Relaxed structures: I-42d ZnGeAs2(110) on P-4m2 Si3Ge(112) [diamond structure (110)]

2 cells of ZnGeAs2(110) on 2 of Si3Ge(112), with [1-10] along [11-1]; the film is strained by −2.0% and −3.0% in the plane and +1.5% along its normal. The learned potential PET-MAD placed the film on the substrate, for up to three pairs of terminations. DFT then relaxed up to 6 Å on each side of the interface, with the rest of the substrate held and the rest of the film rigid, and the same atoms of each slab alone.

The interface (48 As, 48 Ge, 8 H, 72 Si and 24 Zn atoms), relaxed in r2SCAN+rVV10:
200
Lattice="0 7.7543 0 -10.9406 0 0 0 0 60.48" pbc="T T F"
H -10.412 3.796 6.644
H -4.942 3.796 6.644
H -7.316 5.804 6.628
H -1.846 5.804 6.628
H -7.36 1.839 6.658
H -1.89 1.839 6.658
H -10.456 7.722 6.671
H -4.986 7.722 6.671
Si -8.218 1.865 7.885
Si -2.747 1.865 7.885
Si -9.533 3.798 7.851
Si -4.063 3.798 7.851
Ge -8.224 5.775 7.868
Ge -2.754 5.775 7.868
Si -9.588 7.719 7.887
Si -4.117 7.719 7.887
Si -6.826 1.853 9.772
Si -1.355 1.853 9.772
Ge -10.935 3.818 9.78
Ge -5.465 3.818 9.78
Si -6.844 5.774 9.807
Si -1.374 5.774 9.807
Si -5.474 7.686 9.799
Si -0.004 7.686 9.799
Ge -8.206 1.874 11.723
Ge -2.736 1.874 11.723
Si -9.575 3.836 11.747
Si -4.104 3.836 11.747
Si -8.204 5.747 11.728
Si -2.733 5.747 11.728
Si -9.567 7.663 11.704
Si -4.096 7.663 11.704
Si -6.838 5.724 13.641
Si -1.368 5.724 13.641
Si -6.838 1.885 13.679
Si -1.368 1.885 13.679
Si -5.47 3.805 13.66
Si 0 3.805 13.66
Ge -5.47 7.682 13.66
Ge 0 7.682 13.66
Si -8.205 1.875 15.599
Si -2.735 1.875 15.599
Si -9.573 3.794 15.58
Si -4.103 3.794 15.58
Ge -8.205 5.752 15.599
Ge -2.735 5.752 15.599
Si -9.573 7.71 15.618
Si -4.103 7.71 15.618
Si -6.838 1.865 17.518
Si -1.368 1.865 17.518
Ge -5.47 3.823 17.537
Ge 0 3.823 17.537
Si -5.47 7.7 17.537
Si 0 7.7 17.537
Si -6.838 5.781 17.556
Si -1.368 5.781 17.556
Ge -8.205 1.893 19.476
Ge -2.735 1.893 19.476
Si -9.573 3.851 19.495
Si -4.103 3.851 19.495
Si -8.205 5.77 19.476
Si -2.735 5.77 19.476
Si -9.573 7.69 19.457
Si -4.103 7.69 19.457
Si -6.838 1.922 21.434
Si -1.368 1.922 21.434
Si -5.47 3.841 21.414
Si 0 3.841 21.414
Si -6.838 5.76 21.395
Si -1.368 5.76 21.395
Ge -5.47 7.718 21.414
Ge 0 7.718 21.414
Si -9.573 3.831 23.334
Si -4.103 3.831 23.334
Si -8.205 1.911 23.353
Si -2.735 1.911 23.353
Ge -8.205 5.789 23.353
Ge -2.735 5.789 23.353
Si -9.573 7.746 23.372
Si -4.103 7.746 23.372
Si -6.844 1.886 25.276
Si -1.373 1.889 25.286
Ge -5.473 3.841 25.292
Ge -0.003 3.844 25.278
Si -6.836 5.805 25.321
Si -1.365 5.801 25.31
Si -5.475 7.726 25.278
Si 0 7.723 25.291
Ge -8.213 1.924 27.235
Si -9.593 3.865 27.232
Si -4.088 3.867 27.242
Si -8.215 5.769 27.247
Si -2.747 5.804 27.224
Si -9.562 7.704 27.205
Si -4.135 7.696 27.2
Ge -2.75 1.883 27.252
Si -6.787 1.879 29.146
Si -5.476 3.84 29.15
Si -1.357 5.724 29.124
Si -6.794 5.807 29.146
Si -1.293 1.971 29.158
Si -10.887 3.875 29.174
Ge -5.401 7.723 29.201
Ge -0.007 7.701 29.155
Ge -9.451 0.015 31.095
As -2.622 1.881 31.149
Zn -9.546 3.784 31.088
Ge -4.017 3.894 31.077
Zn -4.02 7.648 31.129
As -8.023 1.937 31.151
As -8.097 5.737 31.158
As -2.546 5.777 31.154
Zn -6.707 1.905 33.173
Ge -1.181 1.911 33.156
As -5.264 3.819 33.159
As -10.734 3.862 33.192
Ge -6.646 5.778 33.155
Zn -1.225 5.776 33.174
As -10.738 7.703 33.155
As -5.271 7.743 33.191
As -8.011 1.894 35.211
As -2.535 1.907 35.174
Ge -9.406 3.838 35.207
Zn -3.949 3.842 35.199
As -8.004 5.786 35.171
As -2.54 5.775 35.208
Zn -9.426 7.719 35.197
Ge -3.941 7.716 35.206
Ge -6.679 1.901 37.231
Zn -1.211 1.902 37.225
As -10.743 3.838 37.222
As -5.277 3.84 37.232
Zn -6.681 5.78 37.225
Ge -1.209 5.778 37.231
As -10.748 7.717 37.232
As -5.273 7.715 37.222
As -8.015 1.904 39.253
As -2.534 1.901 39.264
Zn -9.416 3.845 39.259
Ge -3.943 3.84 39.256
As -8.004 5.778 39.264
As -2.545 5.781 39.253
Ge -9.414 7.717 39.256
Zn -3.946 7.722 39.259
Zn -6.681 1.902 41.286
Ge -1.209 1.901 41.292
As -10.748 3.84 41.292
As -5.273 3.838 41.283
Ge -6.679 5.778 41.292
Zn -1.211 5.78 41.286
As -10.743 7.715 41.283
As -5.277 7.717 41.292
As -8.004 1.901 43.324
As -2.545 1.904 43.314
Ge -9.414 3.84 43.316
Zn -3.946 3.845 43.319
As -8.015 5.781 43.314
As -2.534 5.778 43.324
Zn -9.416 7.722 43.319
Ge -3.943 7.717 43.316
Zn -1.211 1.902 45.346
As -10.743 3.838 45.343
Zn -6.681 5.78 45.346
As -5.273 7.715 45.343
Ge -6.679 1.901 45.352
As -5.277 3.84 45.353
Ge -1.209 5.778 45.352
As -10.748 7.717 45.353
As -8.015 1.904 47.374
As -2.534 1.901 47.385
Zn -9.416 3.845 47.38
Ge -3.943 3.84 47.377
As -8.004 5.778 47.385
As -2.545 5.781 47.374
Ge -9.414 7.717 47.377
Zn -3.946 7.722 47.38
Zn -6.665 1.89 49.38
Ge -1.208 1.916 49.398
As -10.715 3.838 49.409
As -5.267 3.845 49.434
Ge -6.678 5.793 49.398
Zn -1.195 5.767 49.38
As -10.737 7.722 49.434
As -5.245 7.715 49.409
As -7.995 1.838 51.426
As -2.56 1.926 51.403
As -2.524 5.715 51.426
As -8.03 5.803 51.403
Ge -9.377 3.809 51.463
Ge -3.907 7.686 51.463
Zn -4.05 3.829 51.605
Zn -9.52 7.706 51.605
Zn -0.817 1.843 53.04
Ge -6.225 2.011 53.038
Zn -6.287 5.721 53.04
Ge -0.755 5.888 53.038
As -5.06 0.002 53.603
As -10.53 3.879 53.603
As -5.09 3.837 53.874
As -10.56 7.715 53.874

The strained slab of I-42d ZnGeAs2(110) alone (48 As, 24 Ge and 24 Zn atoms), relaxed in r2SCAN+rVV10:
96
Lattice="0 7.7543 0 -10.9406 0 0 0 0 38.4" pbc="T T F"
As -7.819 1.888 7.625
As -2.349 5.765 7.625
As -2.319 1.933 7.89
As -7.789 5.81 7.89
Ge -8.969 0.066 8.454
Zn -8.995 3.779 8.477
Ge -3.499 3.943 8.454
Zn -3.525 7.656 8.477
Zn -6.805 1.869 9.908
Zn -1.335 5.746 9.908
Ge -1.16 1.875 10.03
Ge -6.63 5.752 10.031
As -5.27 3.76 10.062
As -10.754 3.871 10.095
As -10.74 7.637 10.062
As -5.283 7.748 10.095
As -8.008 1.905 12.067
As -2.5 1.899 12.073
Zn -3.93 3.818 12.117
Ge -9.41 3.859 12.11
As -7.97 5.776 12.073
As -2.537 5.782 12.067
Zn -9.401 7.696 12.117
Ge -3.939 7.736 12.11
Ge -6.681 1.896 14.126
Zn -1.213 1.898 14.12
As -10.745 3.834 14.117
As -5.28 3.835 14.127
Zn -6.684 5.775 14.12
Ge -1.211 5.773 14.126
As -10.75 7.712 14.127
As -5.275 7.711 14.117
As -8.018 1.899 16.148
As -2.548 5.777 16.148
As -2.537 1.896 16.159
Zn -9.418 3.84 16.154
Ge -3.946 3.835 16.151
As -8.007 5.773 16.159
Ge -9.416 7.713 16.151
Zn -3.948 7.717 16.154
Zn -6.684 1.898 18.18
Ge -1.211 1.896 18.187
As -10.75 3.835 18.188
As -5.275 3.834 18.178
Ge -6.681 5.773 18.187
Zn -1.213 5.775 18.18
As -10.745 7.711 18.178
As -5.28 7.712 18.188
As -8.007 1.896 20.219
As -2.548 1.899 20.209
Ge -9.416 3.835 20.211
Zn -3.948 3.84 20.214
As -8.018 5.777 20.209
As -2.537 5.773 20.219
Zn -9.418 7.717 20.214
Ge -3.946 7.713 20.211
Ge -6.681 1.896 22.247
Zn -1.213 1.898 22.241
As -10.745 3.834 22.238
As -5.28 3.835 22.248
Zn -6.684 5.775 22.241
Ge -1.211 5.773 22.247
As -10.75 7.712 22.248
As -5.275 7.711 22.238
As -8.018 1.899 24.269
As -2.537 1.896 24.28
Zn -9.418 3.84 24.275
Ge -3.946 3.835 24.271
As -8.007 5.773 24.28
As -2.548 5.777 24.269
Ge -9.416 7.713 24.271
Zn -3.948 7.717 24.275
Zn -6.668 1.885 26.275
Ge -1.21 1.911 26.293
As -10.718 3.833 26.304
As -5.269 3.84 26.329
Ge -6.681 5.788 26.293
Zn -1.198 5.763 26.275
As -10.74 7.717 26.329
As -5.247 7.71 26.304
As -7.997 1.833 28.321
As -2.563 1.921 28.298
As -2.527 5.711 28.321
As -8.033 5.798 28.298
Ge -9.379 3.804 28.358
Ge -3.909 7.681 28.358
Zn -4.052 3.824 28.5
Zn -9.522 7.701 28.5
Zn -0.82 1.839 29.935
Ge -6.227 2.006 29.933
Zn -6.29 5.716 29.935
Ge -0.757 5.884 29.933
As -10.533 3.875 30.498
As -5.062 7.752 30.498
As -5.093 3.833 30.769
As -10.563 7.71 30.769
